Relaxed point defects in Tl2GeTeO6 (R3)

Each is one defect in a periodic cell, named by the atoms that it adds and removes. Nearby atoms may have rearranged, and its site needn't be the most stable one. Unless it was free, the lattice is the bulk crystal's, which may come from another functional.

One interstitial Ni atom (Ge6NiO36Te6Tl12, charge +3, atomic moments summing to 2.8 μB), loosely relaxed in r2SCAN+rVV10:
61
Lattice="5.097 -8.8282 0 -2.5485 -7.3569 7.2723 -7.6455 -1.4714 -7.2723" pbc="T T T"
O -6.041 -4.19 -5.774
O -3.498 -8.608 -5.732
Te -5.097 -8.83 -4.667
Te -7.644 -4.41 -4.695
Ge -5.121 -2.96 -4.674
Ge -2.566 -7.366 -4.645
O -4.13 -13.017 -3.615
O -1.553 -11.975 -3.593
O -4.492 -10.319 -3.6
O -6.694 -8.615 -3.595
O -4.122 -7.556 -3.577
O -7.029 -5.885 -3.608
O -1.928 -5.898 -3.58
O -4.147 -4.221 -3.642
O -4.349 -1.479 -3.637
O -1.583 -8.609 -3.544
Tl -2.563 -10.359 -2.026
Tl 0.034 -5.861 -1.998
Tl -5.131 -5.8 -2.035
Tl -2.526 -1.465 -1.544
Tl -5.111 -8.827 -0.497
Tl -2.557 -13.25 -0.067
Tl -10.118 -8.766 -0.02
Tl -0.003 -8.793 -0.049
Tl -2.515 -4.505 -0.041
O -3.534 -14.916 1.537
O -5.713 -13.257 1.516
O -0.623 -13.264 1.516
O -3.495 -11.581 1.548
O 1.59 -11.559 1.494
O -0.995 -10.505 1.485
O 4.123 -10.494 1.506
O 1.941 -8.836 1.519
O -0.967 -7.13 1.508
O 1.565 -6.091 1.528
O -0.604 -4.432 1.523
O -5.998 -10.381 1.583
O -8.28 -8.829 1.588
O -3.293 -8.821 1.578
O -6.001 -7.256 1.596
O -3.524 -6.061 1.571
Te -2.582 -16.153 2.633
Ge -0.002 -14.675 2.609
Te -5.09 -11.815 2.597
Te 0.008 -11.766 2.572
Ge -2.517 -10.319 2.58
Ge 2.549 -10.299 2.583
Ni -5.093 -8.826 2.61
Te -2.51 -7.325 2.61
Ge 0.014 -5.873 2.612
O -4.179 -10.393 3.618
O -1.904 -8.849 3.621
O -4.195 -7.262 3.63
O -1.571 -14.882 3.662
O 0.613 -13.252 3.674
O -1.584 -11.546 3.663
O 0.98 -10.508 3.656
O -1.569 -6.077 3.704
Tl -0.051 -8.885 5.218
Tl 2.544 -13.152 5.251
Tl -0.013 -11.83 7.226

One interstitial N atom (Ge6NO36Te6Tl12, charge -3), loosely relaxed in r2SCAN+rVV10:
61
Lattice="5.097 -8.8282 0 -2.5485 -7.3569 7.2723 -7.6455 -1.4714 -7.2723" pbc="T T T"
O -6.233 -4.195 -5.765
O -3.544 -8.588 -5.732
Ge -5.129 -2.983 -4.765
Te -5.146 -8.752 -4.673
Ge -2.556 -7.361 -4.609
Te -7.735 -4.34 -4.622
O -4.489 -1.499 -3.732
O -1.604 -11.898 -3.623
O -4.538 -10.255 -3.617
O -1.568 -8.674 -3.639
O -6.72 -8.538 -3.581
O -4.205 -12.925 -3.549
O -4.132 -7.623 -3.523
O -7.111 -5.81 -3.522
O -4.174 -4.116 -3.526
O -2.12 -6.034 -3.403
O -1.259 -3.804 -2.858
Tl -2.385 -1.574 -2.388
Tl -2.655 -10.229 -2.006
Tl -5.027 -5.924 -1.94
Tl -0.122 -5.777 -1.941
Tl -2.545 -4.234 -0.155
Tl -0.235 -8.867 -0.087
Tl -2.606 -13.187 0.027
Tl -7.381 -12.989 0.023
Tl -5.024 -9.128 0.224
O -2.749 -8.462 0.901
O -6.395 -10.902 1.316
O -8.282 -8.838 1.437
O -6.082 -7.083 1.388
O -3.522 -5.915 1.404
O -3.579 -14.944 1.488
O -0.621 -13.184 1.51
O 1.535 -11.442 1.511
O 4.032 -10.43 1.547
O 1.854 -8.734 1.521
O -0.801 -6.964 1.455
O -1.108 -10.515 1.618
O 1.627 -5.89 1.612
O -0.718 -4.333 1.597
O -5.663 -13.257 1.663
O -3.291 -12.013 1.922
Te -2.505 -7.296 2.326
Te -2.54 -16.185 2.516
Ge 0.009 -14.676 2.492
N -4.421 -9.793 2.488
Te -0.012 -11.715 2.626
Ge 2.48 -10.201 2.592
Ge 0.004 -5.774 2.625
Te -5.025 -11.71 2.794
Ge -2.648 -10.413 2.86
O -1.982 -8.762 3.515
O -4.081 -7.087 3.461
O -1.556 -14.91 3.583
O 0.659 -13.233 3.609
O -1.603 -6.081 3.591
O 0.976 -10.419 3.686
O -1.407 -11.476 3.888
Tl 2.519 -13.296 5.199
Tl -0.122 -8.725 5.233
Tl 2.46 -16.168 7.203

One interstitial N atom (Ge6NO36Te6Tl12, charge -1), loosely relaxed in r2SCAN+rVV10:
61
Lattice="5.097 -8.8282 0 -2.5485 -7.3569 7.2723 -7.6455 -1.4714 -7.2723" pbc="T T T"
O -3.531 -8.58 -5.795
O -6.05 -4.243 -5.745
Ge -2.513 -7.365 -4.693
Te -7.644 -4.431 -4.671
Ge -5.091 -2.975 -4.671
Te -5.105 -8.831 -4.628
O -1.81 -5.871 -3.667
O -4.15 -13.056 -3.613
O -1.559 -11.99 -3.606
O -4.484 -10.365 -3.564
O -6.778 -8.665 -3.61
O -1.545 -8.652 -3.633
O -7.071 -5.923 -3.595
O -4.095 -4.195 -3.571
O -4.451 -1.499 -3.642
N -4.055 -7.447 -3.481
O -3.744 -7.878 -2.22
Tl 0.006 -5.876 -2.044
Tl -2.553 -1.454 -2.05
Tl -2.592 -10.15 -1.925
Tl -5.163 -5.744 -1.906
Tl -5.191 -8.869 -0.155
Tl -2.604 -13.207 -0.122
Tl 0.043 -8.803 -0.075
Tl -2.512 -4.422 -0.09
O -3.525 -14.953 1.474
O -5.681 -13.254 1.508
O -0.643 -13.227 1.492
O -3.515 -11.517 1.479
O 1.584 -11.548 1.503
O -6.103 -10.552 1.516
O -0.983 -10.474 1.488
O 4.116 -10.519 1.521
O -8.243 -8.878 1.496
O -3.185 -8.82 1.47
O 1.95 -8.84 1.546
O -6.059 -7.127 1.474
O -0.994 -7.121 1.473
O -3.559 -6.058 1.481
O 1.533 -6.107 1.525
O -0.617 -4.43 1.513
Ge -2.561 -10.272 2.549
Te -2.582 -7.34 2.543
Te -2.537 -16.212 2.554
Ge -0.026 -14.694 2.554
Te -5.081 -11.773 2.587
Te -0.015 -11.752 2.566
Ge 2.556 -10.304 2.605
Ge -0.02 -5.901 2.592
O -1.573 -14.921 3.635
O 0.581 -13.247 3.638
O -1.598 -11.52 3.64
O -4.11 -10.472 3.643
O -1.962 -8.818 3.621
O -4.161 -7.125 3.627
O -1.615 -6.076 3.632
O 0.972 -10.512 3.664
Tl 2.514 -13.243 5.235
Tl -0.072 -8.849 5.252
Tl 2.529 -16.171 7.232
Tl 0.024 -11.832 7.238

One interstitial N atom (Ge6NO36Te6Tl12, charge +1), loosely relaxed in r2SCAN+rVV10:
61
Lattice="5.097 -8.8282 0 -2.5485 -7.3569 7.2723 -7.6455 -1.4714 -7.2723" pbc="T T T"
O -6.038 -4.214 -5.776
O -3.516 -8.576 -5.654
Te -5.18 -8.908 -4.717
Ge -2.434 -7.345 -4.698
Te -7.631 -4.449 -4.719
Ge -5.071 -2.978 -4.701
O -6.77 -8.681 -3.655
O -7.002 -5.935 -3.65
O -4.103 -13.057 -3.617
O -4.508 -10.348 -3.612
O -1.556 -8.628 -3.601
O -1.818 -5.887 -3.639
O -4.118 -4.241 -3.619
O -6.612 -3.238 -3.572
O -4.465 -1.537 -3.598
N -4.054 -7.546 -3.469
O -4.301 -7.227 -2.323
Tl -2.555 -10.37 -2.019
Tl 0.065 -5.871 -2.002
Tl -2.51 -1.439 -2.003
Tl -5.495 -5.123 -1.847
Tl -5.085 -8.875 -0.071
Tl -0.023 -8.854 -0.123
Tl -2.524 -4.476 -0.119
Tl -2.696 -13.217 0.044
O -3.495 -14.984 1.48
O -5.677 -13.267 1.544
O -0.646 -13.267 1.5
O 1.604 -11.603 1.494
O -3.498 -11.535 1.503
O -6.056 -10.526 1.518
O -0.975 -10.515 1.49
O 4.141 -10.508 1.515
O -8.257 -8.879 1.537
O -3.155 -8.854 1.494
O 1.958 -8.902 1.462
O -6.047 -7.179 1.5
O -0.985 -7.138 1.462
O -3.561 -6.106 1.465
O 1.55 -6.12 1.488
O -0.6 -4.438 1.474
Te -2.509 -16.239 2.6
Ge -0.003 -14.725 2.565
Te -5.059 -11.767 2.606
Te 0.003 -11.785 2.564
Ge 2.562 -10.358 2.577
Ge -2.521 -10.281 2.589
Te -2.566 -7.355 2.552
Ge -0.026 -5.906 2.554
O 0.598 -13.272 3.639
O 0.997 -10.526 3.643
O -1.929 -8.821 3.64
O -4.136 -7.141 3.642
O -1.592 -6.067 3.614
O -1.558 -14.941 3.653
O -1.57 -11.536 3.656
O -4.093 -10.491 3.665
Tl 2.524 -13.25 5.219
Tl -0.04 -8.866 5.257
Tl 0.049 -11.799 7.184
Tl -2.532 -7.324 7.213

One interstitial N atom (Ge6NO36Te6Tl12, charge +3), loosely relaxed in r2SCAN+rVV10:
61
Lattice="5.097 -8.8282 0 -2.5485 -7.3569 7.2723 -7.6455 -1.4714 -7.2723" pbc="T T T"
O -6.101 -4.193 -5.895
O -3.624 -8.433 -5.574
Ge -2.293 -7.315 -4.976
Te -5.298 -8.995 -4.916
Te -7.669 -4.432 -4.808
Ge -5.111 -2.985 -4.805
O -4.532 -10.307 -3.773
O -1.59 -8.607 -3.803
O -4.189 -4.305 -3.752
O -4.106 -13.03 -3.663
O -1.95 -5.985 -3.734
O -6.998 -5.889 -3.72
O -6.635 -3.233 -3.665
O -4.507 -1.576 -3.659
O -6.559 -8.521 -3.593
Tl -2.612 -10.356 -2.15
O -3.908 -7.574 -2.148
N -3.653 -6.444 -2.019
Tl -0.013 -5.929 -1.994
Tl -5.633 -5.005 -1.968
Tl -2.61 -1.496 -1.972
Tl -0.259 -8.909 -0.165
Tl -2.537 -13.054 0.045
Tl -5.039 -8.934 0.008
Tl -2.625 -4.543 -0.025
O -3.376 -14.991 1.283
O -5.582 -13.246 1.341
O 1.868 -8.979 1.312
O -6.078 -10.546 1.441
O 4.074 -10.535 1.411
O -8.22 -8.872 1.426
O 1.472 -6.154 1.388
O -0.63 -13.315 1.546
O 1.561 -11.662 1.495
O -3.482 -11.546 1.515
O -1.011 -10.561 1.534
O -5.949 -7.227 1.529
O -0.663 -4.475 1.468
O -3.159 -8.873 1.608
O -0.947 -7.228 1.602
O -3.499 -6.126 1.587
Te -2.467 -16.264 2.528
Te -5.099 -11.783 2.535
Ge 2.528 -10.411 2.509
Ge 0.029 -14.751 2.641
Te -0.023 -11.818 2.605
Ge -0.044 -5.887 2.58
Ge -2.532 -10.318 2.673
Te -2.541 -7.394 2.687
O -1.584 -14.974 3.639
O 0.992 -10.507 3.609
O 0.6 -13.275 3.697
O -1.587 -11.587 3.71
O -4.148 -10.587 3.684
O -1.521 -6.112 3.733
O -1.948 -8.882 3.767
O -4.115 -7.138 3.762
Tl 2.565 -13.199 5.256
Tl 0.07 -8.837 5.261
Tl -0.008 -11.773 7.053
Tl -2.486 -7.41 7.073

One interstitial N atom (Ge6NO36Te6Tl12, charge -2, atomic moments summing to 0.9 μB), loosely relaxed in r2SCAN+rVV10:
61
Lattice="5.097 -8.8282 0 -2.5485 -7.3569 7.2723 -7.6455 -1.4714 -7.2723" pbc="T T T"
O -3.532 -8.572 -5.762
O -6.037 -4.267 -5.704
Ge -2.511 -7.361 -4.678
Te -5.097 -8.822 -4.581
Te -7.629 -4.436 -4.629
Ge -5.09 -2.989 -4.647
O -1.789 -5.859 -3.685
O -4.123 -13.057 -3.578
O -6.786 -8.668 -3.579
O -1.55 -8.656 -3.626
O -7.068 -5.939 -3.561
O -4.082 -4.204 -3.563
O -4.461 -1.512 -3.626
O -1.528 -12.02 -3.549
O -4.441 -10.346 -3.535
N -4.037 -7.426 -3.435
O -3.689 -7.85 -2.188
Tl 0.059 -5.832 -2.084
Tl -2.534 -1.443 -2.066
Tl -2.561 -10.149 -1.889
Tl -5.147 -5.723 -1.871
Tl -5.215 -8.899 -0.187
Tl -2.618 -13.231 -0.13
Tl 0.074 -8.79 -0.061
Tl -2.49 -4.384 -0.076
Tl 2.556 -4.478 -0.016
O -0.667 -13.339 1.402
O -3.555 -11.514 1.436
O 1.719 -11.492 1.446
O -1.08 -10.41 1.376
O -3.23 -8.79 1.433
O -3.558 -6.057 1.448
O -3.539 -14.98 1.468
O -5.698 -13.263 1.515
O -6.133 -10.564 1.505
O -8.276 -8.905 1.523
O -6.072 -7.202 1.472
O -0.983 -7.109 1.468
O -0.603 -4.419 1.536
O 4.188 -10.474 1.587
O 1.972 -8.813 1.583
O 1.546 -6.09 1.571
Ge -0.046 -14.71 2.52
Te -0.013 -11.747 2.511
Ge -2.576 -10.254 2.496
Te -2.595 -7.332 2.51
Te -2.547 -16.233 2.556
Te -5.086 -11.77 2.571
Ge 2.579 -10.298 2.633
Ge -0.022 -5.903 2.613
O -1.593 -14.945 3.618
O 0.546 -13.326 3.646
O -1.671 -11.455 3.636
O -4.148 -10.432 3.586
O -1.976 -8.799 3.581
O -4.175 -7.15 3.588
O -1.634 -6.069 3.617
O 1.052 -10.498 3.713
Tl 2.431 -13.252 5.201
Tl -0.103 -8.924 5.214
Tl 2.516 -16.159 7.248

One interstitial N atom (Ge6NO36Te6Tl12, atomic moments summing to 0.7 μB), loosely relaxed in r2SCAN+rVV10:
61
Lattice="5.097 -8.8282 0 -2.5485 -7.3569 7.2723 -7.6455 -1.4714 -7.2723" pbc="T T T"
O -3.531 -8.586 -5.74
O -6.048 -4.242 -5.725
Ge -2.465 -7.349 -4.756
Te -5.142 -8.88 -4.669
Ge -5.076 -2.993 -4.667
Te -7.63 -4.456 -4.643
O -1.785 -5.887 -3.716
O -4.124 -13.065 -3.57
O -4.494 -10.358 -3.572
O -6.764 -8.687 -3.615
O -1.558 -8.622 -3.637
N -4.036 -7.477 -3.566
O -7.011 -5.945 -3.583
O -4.096 -4.257 -3.613
O -4.468 -1.524 -3.602
O -1.522 -12.044 -3.543
O -4.031 -7.387 -2.311
Tl 0.027 -5.871 -2.052
Tl -2.519 -10.286 -2
Tl -2.516 -1.448 -2.033
Tl -5.325 -5.282 -1.735
Tl -2.781 -13.208 -0.07
Tl -5.119 -8.907 -0.132
Tl 0.029 -8.798 -0.087
Tl -2.459 -4.44 -0.083
O -3.513 -15.02 1.43
O -5.629 -13.245 1.449
O -0.664 -13.244 1.475
O 1.608 -11.589 1.507
O -3.505 -11.482 1.466
O -6.087 -10.53 1.52
O -0.967 -10.477 1.483
O -8.263 -8.905 1.538
O 1.965 -8.889 1.518
O -3.165 -8.821 1.48
O -6.05 -7.18 1.482
O -0.987 -7.124 1.486
O -3.559 -6.071 1.468
O 1.529 -6.139 1.509
O -0.601 -4.441 1.539
O 4.14 -10.528 1.564
Ge -0.029 -14.709 2.536
Te -0.012 -11.772 2.546
Te -2.526 -16.241 2.57
Te -5.06 -11.767 2.57
Ge -2.538 -10.261 2.562
Ge 2.562 -10.348 2.617
Te -2.578 -7.337 2.552
Ge -0.015 -5.913 2.606
O -1.58 -14.93 3.621
O 0.566 -13.263 3.624
O -1.589 -11.523 3.63
O -4.103 -10.487 3.647
O -1.958 -8.813 3.638
O -4.158 -7.122 3.628
O -1.604 -6.075 3.644
O 0.979 -10.531 3.654
Tl 2.455 -13.282 5.235
Tl -0.067 -8.881 5.255
Tl 0 -11.818 7.222
Tl -2.551 -7.368 7.24

One interstitial N atom (Ge6NO36Te6Tl12, charge +2, atomic moments summing to 0.7 μB), loosely relaxed in r2SCAN+rVV10:
61
Lattice="5.097 -8.8282 0 -2.5485 -7.3569 7.2723 -7.6455 -1.4714 -7.2723" pbc="T T T"
O -6.045 -4.201 -5.782
O -3.53 -8.559 -5.643
Te -5.192 -8.946 -4.783
Ge -2.411 -7.338 -4.76
Te -7.632 -4.437 -4.719
Ge -5.092 -2.964 -4.699
O -4.511 -10.336 -3.656
O -4.105 -13.046 -3.618
O -6.689 -8.653 -3.627
O -1.579 -8.604 -3.639
O -6.995 -5.916 -3.635
O -1.858 -5.92 -3.643
O -4.142 -4.238 -3.61
O -6.634 -3.206 -3.583
O -4.476 -1.531 -3.594
N -4.09 -7.485 -3.393
O -4.292 -7.194 -2.236
Tl -2.598 -10.366 -2.02
Tl 0.06 -5.861 -1.988
Tl -2.508 -1.446 -1.985
Tl -5.521 -5.014 -1.832
Tl -0.083 -8.87 -0.165
Tl -2.526 -4.511 -0.117
Tl -5.126 -8.868 -0.023
Tl -2.641 -13.204 0.095
O -3.475 -14.975 1.441
O 1.945 -8.925 1.417
O -5.687 -13.269 1.528
O -0.64 -13.286 1.51
O -3.507 -11.573 1.5
O 1.596 -11.619 1.483
O -6.067 -10.531 1.529
O -0.989 -10.547 1.467
O 4.137 -10.511 1.501
O -8.251 -8.862 1.529
O -3.164 -8.866 1.504
O -6.034 -7.188 1.513
O -0.952 -7.151 1.495
O -3.542 -6.119 1.487
O 1.568 -6.113 1.495
O -0.602 -4.444 1.498
Te -2.5 -16.233 2.602
Ge 0.016 -14.733 2.586
Te -5.08 -11.776 2.612
Te 0.002 -11.793 2.56
Ge 2.554 -10.381 2.55
Ge -2.516 -10.302 2.582
Te -2.545 -7.367 2.566
Ge -0.014 -5.897 2.579
O 0.621 -13.271 3.641
O -1.572 -11.557 3.647
O 0.992 -10.514 3.623
O -1.914 -8.846 3.634
O -1.559 -14.939 3.651
O -4.092 -10.519 3.656
O -4.116 -7.147 3.658
O -1.562 -6.092 3.652
Tl 2.548 -13.239 5.207
Tl -0.025 -8.854 5.233
Tl 0.029 -11.762 7.144
Tl -2.481 -7.376 7.167

One interstitial Fe atom (FeGe6O36Te6Tl12, charge +2), loosely relaxed in r2SCAN+rVV10:
61
Lattice="5.097 -8.8282 0 -2.5485 -7.3569 7.2723 -7.6455 -1.4714 -7.2723" pbc="T T T"
O -6.047 -4.181 -5.771
O -3.495 -8.612 -5.735
Te -5.099 -8.827 -4.671
Ge -2.563 -7.36 -4.66
Te -7.645 -4.404 -4.686
Ge -5.125 -2.958 -4.675
O -4.158 -4.23 -3.656
O -4.291 -1.48 -3.673
O -4.119 -13.002 -3.596
O -1.55 -11.964 -3.582
O -4.497 -10.312 -3.595
O -6.686 -8.6 -3.59
O -4.114 -7.552 -3.588
O -7.029 -5.883 -3.605
O -1.935 -5.893 -3.577
O -1.573 -8.596 -3.545
Tl -2.573 -10.336 -2.016
Tl 0.012 -5.899 -1.97
Tl -5.117 -5.816 -2.028
Tl -2.526 -1.468 -1.605
Tl -5.105 -8.818 -0.457
Tl -2.535 -13.22 -0.094
Tl 0.013 -8.825 -0.057
Tl -10.131 -8.791 -0.04
Tl -2.521 -4.476 -0.043
O -3.531 -14.917 1.516
O -5.707 -13.253 1.498
O -0.615 -13.267 1.516
O 1.584 -11.562 1.514
O -0.999 -10.519 1.49
O 4.113 -10.504 1.508
O 1.94 -8.841 1.525
O -0.967 -7.14 1.491
O 1.558 -6.102 1.518
O -0.602 -4.43 1.529
O -3.487 -11.587 1.564
O -5.978 -10.332 1.606
O -8.297 -8.83 1.594
O -3.349 -8.829 1.608
O -5.965 -7.307 1.611
O -3.516 -6.049 1.581
Te -2.585 -16.149 2.619
Ge 0.003 -14.675 2.609
Te -5.094 -11.823 2.591
Te 0.001 -11.774 2.592
Ge -2.516 -10.323 2.589
Ge 2.548 -10.301 2.597
Fe -5.095 -8.826 2.601
Te -2.5 -7.324 2.605
Ge 0.016 -5.874 2.608
O -1.574 -14.876 3.642
O -4.213 -10.337 3.589
O -1.889 -8.851 3.608
O -4.225 -7.314 3.595
O 0.604 -13.26 3.69
O -1.592 -11.548 3.682
O 0.976 -10.511 3.671
O -1.568 -6.084 3.707
Tl -0.043 -8.861 5.241
Tl 2.554 -13.157 5.3
Tl -0.029 -11.822 7.177

One interstitial Fe atom (FeGe6O36Te6Tl12, charge +4, atomic moments summing to 4 μB), loosely relaxed in r2SCAN+rVV10:
61
Lattice="5.097 -8.8282 0 -2.5485 -7.3569 7.2723 -7.6455 -1.4714 -7.2723" pbc="T T T"
O -6.054 -4.195 -5.803
O -3.502 -8.621 -5.724
Te -5.11 -8.851 -4.675
Te -7.66 -4.425 -4.721
Ge -5.144 -2.979 -4.694
Ge -2.582 -7.384 -4.631
O -4.169 -4.241 -3.667
O -4.131 -13.024 -3.625
O -1.562 -11.996 -3.61
O -4.5 -10.334 -3.602
O -6.695 -8.629 -3.588
O -4.141 -7.572 -3.574
O -7.03 -5.89 -3.626
O -1.939 -5.912 -3.569
O -4.333 -1.492 -3.626
O -1.593 -8.62 -3.523
Tl -5.163 -5.767 -2.056
Tl -2.562 -10.42 -2.035
Tl 0.022 -5.872 -1.977
Tl -2.496 -1.516 -1.227
Tl -5.103 -8.791 -0.697
Tl -2.551 -13.266 -0.055
Tl -0.038 -8.791 -0.051
Tl 2.523 -4.511 -0.065
Tl -10.084 -8.729 -0.03
Tl -2.535 -4.592 -0.033
O -5.719 -13.276 1.512
O -0.627 -13.292 1.528
O 1.585 -11.576 1.486
O -1.007 -10.532 1.479
O 4.102 -10.513 1.479
O 1.935 -8.856 1.504
O -0.98 -7.148 1.512
O 1.551 -6.116 1.521
O -0.624 -4.462 1.523
O -3.543 -14.929 1.556
O -3.501 -11.594 1.561
O -5.982 -10.357 1.603
O -8.285 -8.835 1.6
O -3.339 -8.831 1.612
O -5.992 -7.299 1.631
O -3.53 -6.078 1.615
Ge -0.01 -14.677 2.641
Te -5.099 -11.846 2.598
Te 0.007 -11.786 2.572
Ge -2.508 -10.349 2.585
Ge 2.543 -10.31 2.582
Te -2.5 -7.34 2.634
Ge 0.016 -5.889 2.621
Te -2.595 -16.164 2.654
Fe -5.099 -8.847 2.663
O 0.973 -10.52 3.646
O -4.211 -10.397 3.622
O -1.911 -8.879 3.625
O -4.211 -7.309 3.648
O -1.577 -14.891 3.678
O 0.616 -13.261 3.69
O -1.585 -11.565 3.669
O -1.561 -6.102 3.732
Tl -0.058 -8.922 5.231
Tl 2.561 -13.135 5.265

One interstitial Fe atom (FeGe6O36Te6Tl12, atomic moments summing to 3.9 μB), loosely relaxed in r2SCAN+rVV10:
61
Lattice="5.097 -8.8282 0 -2.5485 -7.3569 7.2723 -7.6455 -1.4714 -7.2723" pbc="T T T"
O -3.375 -6.289 -5.969
O -6.122 -4.126 -5.812
O -5.988 -1.364 -5.58
O -3.524 -8.876 -5.548
Ge -5.14 -2.855 -4.781
Ge -2.662 -7.409 -4.702
Te -7.603 -4.414 -4.602
Te -5.131 -8.909 -4.512
O -2.045 -5.846 -3.851
O -4.111 -4.097 -3.892
O -4.386 -1.375 -3.659
O -1.498 -11.978 -3.551
O -6.943 -5.905 -3.566
O -6.73 -8.625 -3.465
O -1.592 -8.47 -3.478
O -4.161 -7.581 -3.518
O -4.038 -13.057 -3.439
O -4.538 -10.353 -3.364
Tl -4.867 -5.539 -2.177
Tl -0.285 -5.852 -2.14
Tl -2.458 -10.313 -1.931
Tl -2.477 -1.779 -1.902
Tl -5.094 -8.532 -0.555
Tl -2.378 -13.357 -0.121
Tl 2.308 -4.574 -0.092
Tl 5.012 -8.896 0.011
Tl 0.179 -8.79 -0.007
Tl -2.496 -4.419 0.075
O -3.099 -11.616 1.332
O -6.281 -9.894 1.287
O -3.598 -14.908 1.499
O -3.146 -8.792 1.458
O -6.083 -7.104 1.539
O -0.921 -7.111 1.538
O -0.53 -13.209 1.55
O -0.759 -10.399 1.634
O 1.562 -6.212 1.609
O -3.513 -6.063 1.576
O -0.567 -4.434 1.601
O 1.685 -11.62 1.708
O 4.097 -10.506 1.664
O 1.891 -8.937 1.745
Te -5.115 -11.884 2.065
Fe -5.132 -8.841 2.383
Ge -2.459 -10.349 2.492
Te -2.639 -16.078 2.637
Ge -0.005 -14.663 2.622
Te -2.492 -7.349 2.593
Te 0.055 -11.773 2.707
Ge 0.032 -5.889 2.683
Ge 2.586 -10.356 2.808
O -4.133 -10.404 3.346
O -1.922 -8.846 3.632
O -4.219 -7.299 3.566
O -1.59 -14.814 3.66
O -1.569 -11.542 3.708
O -1.585 -6.082 3.717
O 0.619 -13.308 3.758
O 1.037 -10.611 3.892
Tl 2.532 -13.223 5.417
Tl -0.111 -8.897 5.352

One interstitial Fe atom (FeGe6O36Te6Tl12, charge -2), loosely relaxed in r2SCAN+rVV10:
61
Lattice="5.097 -8.8282 0 -2.5485 -7.3569 7.2723 -7.6455 -1.4714 -7.2723" pbc="T T T"
O -3.576 -6.313 -6.18
O -6.22 -4.1 -6.127
O -3.616 -8.923 -5.735
Ge -5.113 -2.864 -5.197
Ge -2.719 -7.379 -5.018
Te -7.545 -4.411 -4.726
Te -5.076 -8.961 -4.489
O -4.157 -4.191 -4.337
O -2.018 -5.854 -4.161
O -4.419 -1.438 -4.06
O -1.652 -8.581 -3.899
O -6.516 -3.029 -3.881
O -4.03 -7.585 -3.659
O -6.595 -5.741 -3.719
O -3.86 -13.021 -3.409
O -4.37 -10.397 -3.392
O -6.454 -8.595 -3.231
Tl -4.62 -5.502 -2.384
Tl -0.523 -5.989 -2.268
Tl -2.202 -10.28 -2.172
Tl -2.93 -1.834 -1.97
Tl -4.967 -14.544 -1.716
Tl -7.627 -10.311 -1.73
Tl -4.431 -8.461 -0.343
Tl 2.107 -4.83 -0.2
Tl -0.32 -0.205 -0.182
Tl -2.142 -13.053 -0.129
Tl -2.579 -4.582 0.315
Tl -0.056 -8.546 0.367
O -3.653 -14.904 1.12
O -6.103 -9.947 1.051
O -3.008 -11.285 1.233
O -8.464 -8.733 1.199
O -5.967 -7.18 1.44
O -0.515 -13.184 1.642
O 4.005 -10.595 1.594
O 1.466 -6.343 1.692
O -0.575 -4.528 1.739
Te -5.074 -11.795 1.794
O 1.655 -11.716 1.911
O -0.709 -10.321 1.915
O 1.835 -9.016 1.885
O -3.196 -8.615 1.89
O -3.509 -5.992 1.968
Te -2.683 -16.086 2.246
O -0.965 -7.161 2.158
Fe -5.182 -8.751 2.403
Ge -0.081 -14.703 2.749
Ge -2.507 -10.254 2.667
Te 0.002 -11.799 2.904
Ge 2.601 -10.431 2.895
Ge 0.134 -5.869 3.004
O -4.364 -10.449 3.226
Te -2.536 -7.257 3.322
O -1.867 -14.77 3.38
O -1.719 -11.675 3.745
O -4.778 -7.413 3.764
O 0.403 -13.354 3.984
O 1.094 -10.689 4.084
O -2.02 -9.116 4.05
O -1.036 -5.784 4.356

One interstitial Fe atom (FeGe6O36Te6Tl12, charge -3, atomic moments summing to 4.8 μB), loosely relaxed in r2SCAN+rVV10:
61
Lattice="5.097 -8.8282 0 -2.5485 -7.3569 7.2723 -7.6455 -1.4714 -7.2723" pbc="T T T"
O -3.431 -8.621 -5.683
O -5.885 -4.113 -5.417
O -3.074 -5.999 -5.332
O -5.401 -1.582 -5.044
Te -5.11 -8.852 -4.786
Te -7.658 -4.361 -4.752
Ge -2.517 -7.572 -4.378
Te -2.561 -4.638 -4.056
O -4.603 -10.447 -3.867
Ge -5.094 -3.092 -3.942
O -7.193 -5.908 -3.697
O -4.17 -7.8 -3.457
O -1.807 -12.109 -3.335
O -1.592 -8.73 -3.304
O -1.828 -6.173 -3.199
O -4.228 -4.696 -3.073
O -1.593 -3.418 -2.891
O 0.488 -11.055 -2.401
Tl 0.694 -5.988 -2.289
Tl -2.847 -10.276 -1.995
Tl -2.193 -0.952 -1.901
Tl -5.692 -6.533 -1.767
Fe 0.671 -12.034 -0.751
Tl -2.038 -5.018 -0.425
Tl -0.173 -8.757 -0.2
O -5.248 -4.685 0.128
Tl -7.36 -13.012 0.227
Tl -9.505 -8.575 0.224
Tl -2.847 -13.301 0.294
Tl -5.318 -9.283 0.384
O 1.735 -11.188 0.594
O -3.534 -6.438 0.984
O 2.049 -8.652 1.138
O -0.846 -6.884 1.122
O -0.345 -4.274 1.246
O 4.346 -10.35 1.346
O -6.113 -7.142 1.329
O 1.738 -5.933 1.505
O -3.584 -15.214 1.724
O -1.549 -9.731 1.811
Ge -5.021 -5.615 1.786
Ge 2.542 -10.286 2.016
O -3.573 -11.614 2.105
Te -0.375 -11.448 2.141
O -6.056 -10.625 2.311
O -3.981 -8.926 2.284
Ge -0.002 -5.825 2.354
Te -2.679 -7.363 2.494
O -1.514 -13.902 2.631
O 0.855 -12.942 2.634
Te -2.267 -16.036 2.892
O 0.925 -10.347 2.977
Ge -2.833 -10.155 3.118
O 3.294 -11.624 3.177
O 0.853 -7.196 3.418
O -4.202 -6.523 3.385
O -1.61 -5.932 3.365
O -1.405 -11.277 3.829
O -2.349 -8.694 4.211
Tl 2.067 -13.275 4.676
Tl -0.001 -9.005 4.975
